Relaxed point defects in Ba3AgTeClO6 (P21/m)

Each is one defect in a periodic cell, named by the atoms that it adds and removes. Nearby atoms may have rearranged, and its site needn't be the most stable one. Unless it was free, the lattice is the bulk crystal's, which may come from another functional.

Te in place of one O atom (Ag8Ba24Cl8O47Te9, charge +2), loosely relaxed in r2SCAN:
96
Lattice="12.096 0 -0.0487 2.9683 0 12.3392 6.048 -11.9743 -0.0243" pbc="T T T"
Ba 6.058 -2.73 0.457
Cl 2.529 -1.569 0.8
Cl 9.022 -7.516 1.038
Cl 14.973 -7.482 1.019
Cl 8.956 -1.516 0.975
O 6.483 -4.822 1.93
O 5.915 -10.497 2.023
O 12.027 -4.479 2.039
Ba 8.828 -10.524 2.064
Ba 15.119 -10.487 2.131
O 12.167 -10.502 2.212
Ba 5.967 -7.488 2.171
Ba 11.996 -7.36 2.159
Ba 9.179 -4.521 2.169
Ba 2.778 -4.435 2.156
Ba 11.916 -1.472 2.192
Te 5.359 -0.925 2.926
O 4.912 -3 3.055
O 4.553 -5.619 3.687
Te 6.091 -4.472 3.831
O 7.343 -11.831 3.95
Te 18.051 -10.47 3.929
O 10.414 -9.474 3.918
O 7.311 -9.085 3.912
O 16.664 -9.097 3.931
O 7.632 -3.343 3.947
O 16.707 -11.865 3.965
O 10.7 -5.853 4.012
O 13.443 -5.782 3.969
Te 12.062 -4.432 4.006
O 10.675 -3.091 4.01
O 13.42 -3.034 3.96
Te 12.155 -10.261 4.12
Ag 9.04 -7.516 4.117
Ag 8.621 -1.337 4.097
O 13.046 -8.625 4.193
Ag 15.122 -7.409 4.191
Ag 3.028 -1.347 4.184
O 13.806 -11.2 4.278
O 7.194 -5.963 4.327
O 5.586 -3.985 5.603
O 11.718 -10.693 5.898
O 18.09 -10.437 5.854
O 12.074 -4.441 5.916
Ba 9.101 -4.439 6.063
Ba 11.984 -1.478 6.118
Ba 8.943 -10.472 6.209
Ba 6.08 -7.601 6.204
Ba 15.022 -4.441 6.178
Ba 15.294 -10.409 6.301
Ba 12.1 -7.26 6.299
O 9.247 -7.707 6.419
O 3.067 -1.559 6.429
Ba 6.056 -1.437 6.389
O 15.368 -7.276 6.524
O 9.049 -1.268 6.493
Ag 5.994 -4.572 7.841
O 7.718 -6.172 8.108
Ag 18.123 -10.496 8.247
Ag 12.14 -10.415 8.156
O 13.803 -8.773 8.249
Te 9.099 -7.552 8.311
O 10.481 -6.163 8.284
Ag 12.082 -4.451 8.281
O 7.665 -2.85 8.264
O 13.755 -2.889 8.33
O 10.433 -2.818 8.255
O 13.726 -0.144 8.257
O 7.727 -8.919 8.35
Te 15.174 -7.401 8.428
O 13.801 -6.02 8.4
O 4.391 -2.875 8.436
Te 3.009 -1.504 8.35
Te 9.044 -1.475 8.393
O 4.378 -0.128 8.373
O 16.537 -8.792 8.479
O 10.469 -8.891 8.563
O 7.676 -0.116 8.596
O 10.384 -0.088 8.587
O 16.54 -6.038 8.676
Ba 9.036 -4.609 9.826
Ba 18.246 -7.474 10.147
Ba 5.973 -1.507 10.13
Ba 12.142 -1.484 10.085
Ba 9.077 -10.539 10.169
Ba 15.105 -10.367 10.215
Ba 12.123 -7.459 10.16
O 8.964 -7.369 10.242
Ba 15.131 -4.407 10.207
O 15.058 -1.464 10.251
O 14.985 -7.519 10.365
O 9.04 -1.745 10.37
Cl 12.107 -10.468 11.276
Cl 18.16 -10.478 11.288
Cl 11.875 -4.437 11.325
Cl 6.341 -4.459 11.382

Te in place of one O atom (Ag8Ba24Cl8O47Te9, charge -2), loosely relaxed in r2SCAN:
96
Lattice="12.096 0 -0.0487 2.9683 0 12.3392 6.048 -11.9743 -0.0243" pbc="T T T"
Te 5.996 -10.489 0.748
Cl 9.026 -7.472 0.922
Cl 15.065 -7.475 0.914
Cl 2.987 -1.515 0.939
Cl 9.017 -1.508 0.946
O 12.084 -10.479 1.982
Ba 12.057 -7.607 2.037
O 6.148 -4.63 1.974
O 12.184 -4.349 1.954
Ba 8.943 -4.475 2.14
Ba 6.009 -1.379 2.061
Ba 9.091 -10.484 2.208
Ba 15.041 -10.478 2.203
Ba 2.89 -4.51 2.166
Ba 6.017 -7.4 2.295
Ba 12.068 -1.59 2.271
O 10.649 -5.953 3.523
O 4.603 -3.034 3.546
O 13.351 -5.997 3.8
O 7.307 -2.989 3.835
O 10.716 -11.854 3.939
O 10.708 -9.112 3.941
Te 11.997 -4.612 3.892
Te 5.953 -4.375 3.912
O 10.62 -3.251 3.945
O 16.662 -11.956 4.013
O 13.441 -11.845 3.954
Te 12.07 -10.481 3.965
Te 18.115 -10.481 4.019
O 13.433 -9.111 3.955
O 16.653 -9.014 4.015
O 4.575 -5.734 3.955
O 7.498 -8.978 4.078
Ag 9.046 -7.402 4.063
Ag 15.07 -7.446 4.105
Ag 2.995 -1.591 4.089
Ag 9.021 -1.535 4.12
O 1.459 0 4.076
O 7.315 -5.718 4.207
O 13.361 -3.272 4.19
O 11.792 -4.891 5.777
O 5.741 -4.104 5.798
O 12.066 -10.482 5.889
O 18.116 -10.49 5.93
Ba 9.036 -10.483 6.071
Ba 15.113 -10.482 6.121
Ba 12.078 -7.584 6.122
Ba 6.028 -7.525 6.149
Ba 15.087 -4.494 6.143
Ba 12.073 -1.455 6.128
Ba 6.026 -1.403 6.15
Ba 9.036 -4.482 6.165
O 9.221 -7.364 6.407
O 3.151 -1.566 6.429
O 15.211 -7.325 6.462
O 9.156 -1.643 6.485
Ag 12.071 -4.476 8.047
Ag 6.023 -4.505 8.073
Ag 12.084 -10.475 8.228
O 7.705 -8.805 8.181
O 13.745 -8.828 8.226
O 13.734 -2.911 8.225
O 13.745 -0.164 8.191
Ag 18.143 -10.473 8.255
O 16.49 -8.836 8.338
Te 9.081 -7.423 8.305
O 7.694 -6.058 8.264
Te 3.026 -1.546 8.329
O 7.692 -0.151 8.257
O 10.478 -8.782 8.355
Te 15.12 -7.457 8.369
O 13.758 -6.073 8.422
O 7.708 -2.904 8.444
Te 9.069 -1.519 8.392
O 4.424 -0.186 8.391
O 10.437 -0.139 8.364
O 16.494 -6.098 8.543
O 10.427 -6.038 8.481
O 4.376 -2.934 8.465
O 10.445 -2.876 8.561
Ba 9.066 -10.467 9.946
Ba 15.073 -10.476 10.066
Ba 12.097 -7.481 10.108
Ba 18.201 -7.5 10.077
Ba 6.042 -1.5 10.129
Ba 12.151 -1.477 10.104
O 8.942 -7.461 10.236
Ba 9.045 -4.506 10.191
Ba 15.092 -4.463 10.159
O 14.999 -1.543 10.213
O 15.024 -7.58 10.317
O 8.976 -1.402 10.341
Cl 12.238 -10.478 11.247
Cl 17.918 -10.476 11.205
Cl 6.034 -4.506 11.329
Cl 12.087 -4.473 11.306

Te in place of one O atom (Ag8Ba24Cl8O47Te9, charge +1, atomic moments summing to 0.8 μB), loosely relaxed in r2SCAN:
96
Lattice="12.096 0 -0.0487 2.9683 0 12.3392 6.048 -11.9743 -0.0243" pbc="T T T"
Ba 6.085 -2.664 0.583
Cl 2.568 -1.578 0.833
Cl 9.076 -7.524 0.994
Cl 15.067 -7.454 0.971
Cl 8.992 -1.522 0.976
O 6.559 -4.893 1.891
O 5.996 -10.482 2.024
Ba 15.206 -10.463 2.045
Ba 8.793 -10.514 2.052
O 12.548 -9.997 2.063
Ba 6.024 -7.518 2.137
O 12.061 -4.457 2.059
Ba 12.072 -7.405 2.184
Ba 9.241 -4.567 2.152
Ba 2.804 -4.467 2.186
Ba 11.929 -1.476 2.231
O 4.973 -3.142 2.983
Te 5.167 -0.801 3.086
O 4.612 -5.738 3.678
O 10.472 -9.417 3.767
Te 6.109 -4.525 3.789
Te 18.071 -10.465 3.944
O 16.705 -9.081 3.91
O 7.69 -3.409 3.892
O 7.362 -11.816 3.985
O 16.743 -11.85 3.962
Te 12.204 -10.294 3.957
O 7.337 -9.081 3.951
O 10.727 -5.845 4.049
O 13.468 -5.774 4.013
Te 12.078 -4.427 4.025
O 10.699 -3.09 4.027
O 13.439 -3.036 3.972
Ag 8.064 -1.334 3.986
O 13.918 -11.205 4.148
Ag 9.092 -7.526 4.092
Ag 15.098 -7.458 4.17
O 7.253 -5.981 4.311
Ag 2.974 -1.418 4.278
O 13.088 -8.681 4.377
O 5.623 -4.019 5.571
O 11.737 -10.745 5.772
O 18.079 -10.418 5.868
O 12.098 -4.417 5.938
Ba 9.093 -4.416 6.048
Ba 11.894 -1.451 6.116
Ba 8.985 -10.466 6.165
Ba 15.238 -10.403 6.231
Ba 6.086 -7.591 6.17
Ba 15.015 -4.465 6.21
Ba 12.089 -7.264 6.304
O 9.256 -7.686 6.415
O 15.381 -7.296 6.52
O 2.955 -1.638 6.509
Ba 5.945 -1.455 6.46
O 8.915 -1.303 6.508
Ag 5.991 -4.568 7.838
Ag 12.139 -10.406 8.01
O 7.721 -6.166 8.128
Ag 18.102 -10.486 8.228
O 10.364 -2.829 8.244
O 7.739 -8.917 8.328
O 13.814 -8.784 8.268
Te 9.102 -7.545 8.307
O 10.469 -6.148 8.317
Ag 12.056 -4.448 8.29
O 13.667 -0.162 8.308
Te 15.18 -7.404 8.421
O 13.803 -6.03 8.38
O 7.597 -2.848 8.358
Te 2.951 -1.515 8.416
Te 8.985 -1.474 8.41
O 4.32 -0.131 8.365
O 10.481 -8.883 8.546
O 16.544 -8.785 8.498
O 4.352 -2.876 8.494
O 13.723 -2.921 8.483
O 10.339 -0.093 8.539
O 16.536 -6.025 8.66
O 7.624 -0.112 8.653
Ba 9.027 -4.598 9.879
Ba 12.13 -7.464 10.141
Ba 18.249 -7.46 10.123
Ba 12.071 -1.487 10.1
Ba 9.067 -10.519 10.154
Ba 15.091 -10.36 10.215
O 8.963 -7.393 10.245
Ba 15.122 -4.444 10.25
Ba 5.932 -1.498 10.187
O 15.063 -1.419 10.31
O 14.994 -7.49 10.361
O 9.051 -1.723 10.399
Cl 18.162 -10.464 11.231
Cl 12.083 -10.451 11.261
Cl 11.893 -4.46 11.326
Cl 6.305 -4.462 11.391

Te in place of one O atom (Ag8Ba24Cl8O47Te9, charge -1, atomic moments summing to 0.8 μB), relaxed in r2SCAN:
96
Lattice="12.096 0 -0.0487 2.9683 0 12.3392 6.048 -11.9743 -0.0243" pbc="T T T"
Te 6.013 -10.483 0.855
Cl 9.041 -7.462 0.949
Cl 15.06 -7.466 0.939
Cl 2.995 -1.522 0.97
Cl 9.01 -1.517 0.967
O 12.087 -10.479 1.997
O 6.135 -4.603 1.992
O 12.177 -4.379 1.969
Ba 12.065 -7.556 2.07
Ba 6.016 -1.429 2.096
Ba 9.134 -10.479 2.178
Ba 14.999 -10.478 2.164
Ba 6.013 -7.371 2.237
Ba 2.904 -4.508 2.182
Ba 8.953 -4.476 2.158
Ba 12.061 -1.615 2.213
O 10.652 -5.934 3.613
O 4.602 -3.053 3.637
O 10.714 -11.86 3.935
O 16.704 -11.905 3.935
O 10.712 -9.101 3.936
O 16.703 -9.055 3.938
O 13.369 -5.958 3.859
O 4.581 -5.77 3.948
Te 12.007 -4.582 3.915
Te 5.96 -4.404 3.938
O 10.629 -3.216 3.931
O 7.321 -3.026 3.888
O 7.448 -11.908 3.983
O 13.437 -11.85 3.96
Te 12.069 -10.479 3.971
Te 18.119 -10.48 3.986
O 13.435 -9.105 3.961
O 7.447 -9.048 3.996
Ag 15.086 -7.472 4.104
Ag 9.024 -7.44 4.077
Ag 2.973 -1.546 4.097
Ag 9.037 -1.512 4.124
O 7.324 -5.765 4.179
O 13.373 -3.221 4.156
O 11.823 -4.792 5.807
O 5.772 -4.196 5.83
O 12.05 -10.48 5.885
O 18.113 -10.486 5.879
Ba 9.056 -10.479 6.102
Ba 15.089 -10.481 6.142
Ba 12.073 -7.542 6.13
Ba 15.082 -4.492 6.142
Ba 12.067 -1.488 6.144
Ba 6.022 -7.494 6.167
Ba 9.033 -4.486 6.166
Ba 6.021 -1.442 6.156
O 9.203 -7.413 6.404
O 15.229 -7.341 6.444
O 3.137 -1.521 6.424
O 9.17 -1.628 6.467
Ag 6.024 -4.498 8.13
Ag 12.072 -4.484 8.107
Ag 12.082 -10.476 8.225
Ag 18.139 -10.475 8.223
O 7.701 -8.823 8.2
O 13.748 -8.835 8.207
O 13.726 -2.895 8.214
O 13.74 -0.151 8.206
O 7.692 -0.147 8.24
O 16.491 -8.842 8.332
Te 9.071 -7.44 8.307
O 7.685 -6.079 8.258
Te 3.017 -1.532 8.329
O 10.462 -8.803 8.362
Te 15.122 -7.464 8.353
O 13.759 -6.082 8.386
O 4.372 -2.913 8.44
O 7.708 -2.898 8.41
Te 9.07 -1.514 8.376
O 4.406 -0.167 8.4
O 10.436 -0.133 8.357
O 10.423 -6.059 8.453
O 16.497 -6.105 8.522
O 10.447 -2.871 8.537
Ba 9.047 -10.469 9.976
Ba 15.089 -10.476 10.067
Ba 12.099 -7.482 10.104
Ba 18.191 -7.506 10.088
Ba 15.093 -4.465 10.136
Ba 6.044 -1.501 10.126
Ba 12.139 -1.475 10.113
O 8.943 -7.463 10.241
Ba 9.045 -4.506 10.168
O 14.997 -1.545 10.216
O 15.016 -7.582 10.298
O 8.969 -1.404 10.323
Cl 12.234 -10.479 11.224
Cl 17.932 -10.477 11.202
Cl 6.034 -4.496 11.327
Cl 12.086 -4.486 11.303

Te in place of one Cl atom (Ag8Ba24Cl7O48Te9, charge -1), loosely relaxed in r2SCAN:
96
Lattice="12.096 0 -0.0487 2.9683 0 12.3392 6.048 -11.9743 -0.0243" pbc="T T T"
Cl 8.995 -7.518 0.95
Cl 15.079 -7.381 1.011
Cl 9.03 -1.605 1.035
Cl 2.947 -1.467 0.975
O 6.113 -4.53 1.942
O 12.163 -4.45 1.92
O 12.194 -10.487 1.983
O 6.058 -10.485 2.117
Ba 12.072 -7.517 2.085
Ba 8.961 -4.533 2.148
Ba 6.024 -1.469 2.111
Ba 8.97 -10.48 2.198
Ba 5.993 -7.52 2.183
Ba 2.912 -4.453 2.172
Ba 12.04 -1.467 2.161
Ba 15.067 -10.481 2.283
O 10.676 -5.889 3.718
O 4.627 -3.098 3.749
O 10.667 -11.861 3.776
O 10.666 -9.1 3.765
O 4.589 -5.85 3.804
O 10.637 -3.136 3.785
Te 12.022 -10.479 3.919
O 13.398 -5.854 3.929
Te 5.97 -4.492 3.892
Te 12.018 -4.493 3.87
O 13.39 -11.861 4.033
O 16.756 -11.862 3.985
Te 18.122 -10.479 4.011
O 7.394 -9.102 4.047
O 13.388 -9.093 4.023
O 16.756 -9.099 3.977
Ag 15.065 -7.479 4.046
O 7.319 -5.889 3.998
O 7.349 -3.13 3.955
O 13.368 -3.097 3.983
O 7.395 -11.856 4.054
Ag 9.037 -7.474 4.131
Ag 2.986 -1.513 4.148
Ag 9.015 -1.505 4.066
O 11.829 -10.472 5.817
O 5.818 -4.455 5.801
O 11.864 -4.538 5.779
O 18.088 -10.476 5.924
Ba 12.095 -7.489 6.09
Ba 9.028 -4.484 6.121
Ba 15.079 -4.502 6.098
Ba 6.042 -1.498 6.112
Ba 12.049 -1.478 6.146
Ba 9.005 -10.482 6.178
Ba 15.171 -10.478 6.173
Ba 6.006 -7.512 6.169
O 15.175 -7.383 6.377
O 9.312 -7.329 6.426
O 3.25 -1.646 6.447
O 9.107 -1.62 6.398
Ag 12.089 -10.481 8.125
O 7.746 -8.806 8.121
Ag 6.027 -4.499 8.125
Ag 12.074 -4.492 8.102
O 13.788 -0.18 8.105
O 13.738 -8.846 8.207
O 7.68 -0.147 8.225
O 16.472 -8.825 8.267
Te 15.107 -7.464 8.289
Te 9.106 -7.447 8.325
O 7.74 -6.06 8.283
O 13.73 -6.098 8.3
O 7.678 -2.895 8.339
O 13.778 -2.926 8.252
Te 3.05 -1.541 8.348
Te 9.053 -1.525 8.309
O 10.416 -0.162 8.272
O 10.481 -8.82 8.388
O 16.463 -6.08 8.401
O 10.409 -2.906 8.423
O 4.425 -0.166 8.414
Ag 18.187 -10.48 8.513
O 10.462 -6.075 8.543
O 4.406 -2.913 8.551
Ba 9.149 -10.479 10.076
Ba 15.07 -10.483 10.051
Ba 12.136 -7.492 10.085
Ba 18.179 -7.409 10.056
Ba 15.09 -4.503 10.122
Ba 12.125 -1.582 10.078
Ba 6.079 -1.498 10.107
O 15.02 -7.515 10.238
Ba 9.045 -4.484 10.152
O 14.989 -1.473 10.239
O 8.943 -7.525 10.265
O 8.976 -1.458 10.257
Cl 12.113 -10.482 11.332
Te 18.16 -10.479 11.341
Cl 12.084 -4.54 11.311
Cl 6.033 -4.448 11.333

Te in place of one Ag atom (Ag7Ba24Cl8O48Te9, charge +3), loosely relaxed in r2SCAN:
96
Lattice="12.096 0 -0.0487 2.9683 0 12.3392 6.048 -11.9743 -0.0243" pbc="T T T"
Cl 8.994 -7.503 0.971
Cl 15.11 -7.485 1
Cl 2.944 -1.475 0.997
Cl 9.059 -1.495 1.023
O 12.062 -10.478 1.941
O 6.048 -10.477 2.027
O 6.074 -4.506 1.99
O 12.125 -4.47 1.966
Ba 12.056 -7.48 2.09
Ba 9 -4.495 2.149
Ba 6.005 -1.497 2.118
Ba 9.054 -10.476 2.159
Ba 15.066 -10.476 2.173
Ba 6.011 -7.435 2.176
Ba 2.953 -4.485 2.172
Ba 12.057 -1.543 2.153
O 10.679 -5.882 3.835
O 10.687 -11.85 3.889
O 13.432 -11.856 3.891
Te 12.063 -10.476 3.885
Te 18.122 -10.477 3.878
O 10.692 -9.098 3.884
O 13.435 -9.097 3.887
O 4.625 -5.859 3.895
Te 5.994 -4.473 3.932
Te 12.045 -4.507 3.908
O 4.623 -3.103 3.865
O 10.673 -3.125 3.872
O 16.768 -11.824 4.027
O 16.778 -9.121 4.03
Ag 15.088 -7.485 4.046
O 7.366 -5.856 4.001
O 13.417 -5.874 3.953
O 7.36 -3.099 3.977
O 13.413 -3.118 3.981
O 7.366 -11.831 4.112
O 7.376 -9.129 4.105
Ag 9.026 -7.482 4.071
Ag 2.978 -1.493 4.091
Ag 9.041 -1.495 4.067
O 12.057 -10.471 5.808
O 11.951 -4.523 5.827
O 5.902 -4.459 5.852
Ba 12.061 -7.466 6.037
Ba 9.176 -10.478 6.106
Ba 14.956 -10.481 6.074
Ba 6.011 -7.346 6.104
Ba 9.036 -4.485 6.094
Ba 15.084 -4.49 6.064
Ba 12.057 -1.633 6.081
Ba 6.015 -1.514 6.063
O 18.068 -10.474 6.224
O 15.182 -7.552 6.397
O 9.076 -7.527 6.423
O 3.034 -1.457 6.445
O 9.133 -1.45 6.416
Te 18.119 -10.476 8.105
Ag 12.072 -10.479 8.158
Ag 6.024 -4.459 8.18
Ag 12.074 -4.525 8.156
O 13.595 -0.009 8.236
O 16.613 -11.971 8.297
O 7.535 -8.976 8.265
O 16.617 -8.996 8.304
O 13.808 -8.925 8.317
Te 9.032 -7.505 8.322
Te 15.127 -7.509 8.294
O 7.645 -6.156 8.304
O 16.528 -6.177 8.328
O 13.766 -6.147 8.324
O 7.718 -2.844 8.347
O 13.692 -2.825 8.272
Te 2.983 -1.475 8.344
Te 9.079 -1.478 8.314
O 7.757 -0.065 8.329
O 10.345 -8.925 8.388
O 10.402 -6.152 8.421
O 4.352 -2.831 8.444
O 10.477 -2.813 8.356
O 4.301 -0.06 8.415
Ba 12.099 -7.521 10.069
Ba 18.141 -7.432 10.146
Ba 9.057 -4.485 10.103
Ba 15.105 -4.496 10.075
Ba 6.052 -1.465 10.092
Ba 9.081 -10.481 10.223
Ba 15.07 -10.485 10.2
O 15.189 -7.586 10.227
Ba 12.092 -1.549 10.165
O 9.134 -1.398 10.249
O 14.939 -1.4 10.224
O 8.895 -7.587 10.252
Cl 12.09 -4.531 11.246
Cl 12.084 -10.479 11.287
Cl 6.038 -4.451 11.268
Cl 18.13 -10.479 11.357

Te in place of one Ba atom (Ag8Ba23Cl8O48Te9, charge +2), loosely relaxed in r2SCAN:
96
Lattice="12.096 0 -0.0487 2.9683 0 12.3392 6.048 -11.9743 -0.0243" pbc="T T T"
Cl 15.028 -7.481 0.941
Cl 9.009 -7.469 0.993
Cl 2.962 -1.506 1.018
Cl 8.983 -1.499 0.965
O 6.033 -10.474 1.97
O 12.13 -10.471 1.959
O 6.068 -4.504 1.988
O 12.113 -4.473 1.966
Ba 8.976 -10.476 2.068
Ba 15.031 -10.475 2.083
Ba 6.002 -7.49 2.103
Ba 12.014 -7.494 2.113
Ba 5.967 -1.482 2.134
Ba 12.051 -1.489 2.08
Ba 2.936 -4.482 2.178
Ba 8.986 -4.497 2.155
O 16.704 -11.852 3.821
O 10.638 -11.846 3.812
Te 18.08 -10.476 3.848
O 10.638 -9.106 3.816
O 16.702 -9.103 3.823
O 10.649 -5.864 3.836
O 7.36 -11.859 3.924
Te 12.021 -10.475 3.895
O 7.358 -9.09 3.926
O 4.617 -5.872 3.889
Te 5.981 -4.486 3.93
Te 12.028 -4.491 3.908
O 4.602 -3.115 3.855
O 10.664 -3.106 3.866
O 13.391 -11.851 3.967
O 13.39 -9.099 3.973
Ag 15.051 -7.495 3.966
O 7.358 -5.863 4.001
O 13.399 -5.867 3.956
O 7.351 -3.108 3.979
O 13.405 -3.113 3.978
Ag 9.003 -1.481 3.992
Ag 9.019 -7.453 4.3
Ag 2.971 -1.526 4.322
O 11.916 -10.481 5.814
O 18.022 -10.479 5.764
O 5.874 -4.461 5.848
O 11.922 -4.514 5.826
Ba 9.028 -10.477 5.86
Ba 15.082 -10.475 6.03
Ba 12.155 -7.458 6.048
Ba 5.849 -7.441 6.009
Ba 11.894 -1.538 5.985
Ba 15.074 -4.554 6.053
Ba 9.026 -4.425 6.078
Ba 6.11 -1.519 6.071
O 15.101 -7.345 6.373
O 9.05 -1.638 6.399
O 9.386 -7.991 6.646
O 3.342 -0.994 6.666
Ag 18.081 -10.477 8.017
O 7.634 -6.406 8.016
O 13.684 -2.574 7.992
Ag 12.11 -10.476 8.072
O 16.477 -8.813 8.235
Ag 6.085 -4.521 8.174
Ag 12.131 -4.458 8.152
O 13.718 -8.782 8.251
Te 15.118 -7.429 8.289
Te 9.069 -1.549 8.316
O 7.671 -0.196 8.278
O 10.431 -0.168 8.257
Te 9.095 -7.527 8.448
O 10.535 -6.297 8.407
O 16.502 -6.059 8.356
O 13.777 -6.015 8.379
O 7.73 -2.965 8.408
O 10.454 -2.92 8.382
O 4.488 -2.684 8.431
Te 3.049 -1.452 8.469
O 19.974 -11.769 8.651
O 7.874 -9.186 8.709
O 10.333 -11.807 8.99
O 10.328 -9.144 8.996
Te 9.039 -10.479 9.722
Ba 15.143 -10.478 10.016
Ba 18.103 -7.515 10.092
Ba 12.056 -1.464 10.118
Ba 12.245 -7.511 10.197
O 15.122 -7.507 10.24
Ba 9.132 -4.469 10.191
Ba 15.179 -4.509 10.163
Ba 6.198 -1.47 10.222
O 8.85 -7.206 10.31
O 14.902 -1.768 10.284
O 9.076 -1.471 10.266
Cl 18.027 -10.476 11.226
Cl 12.335 -10.477 11.32
Cl 6.1 -4.498 11.278
Cl 12.149 -4.48 11.253
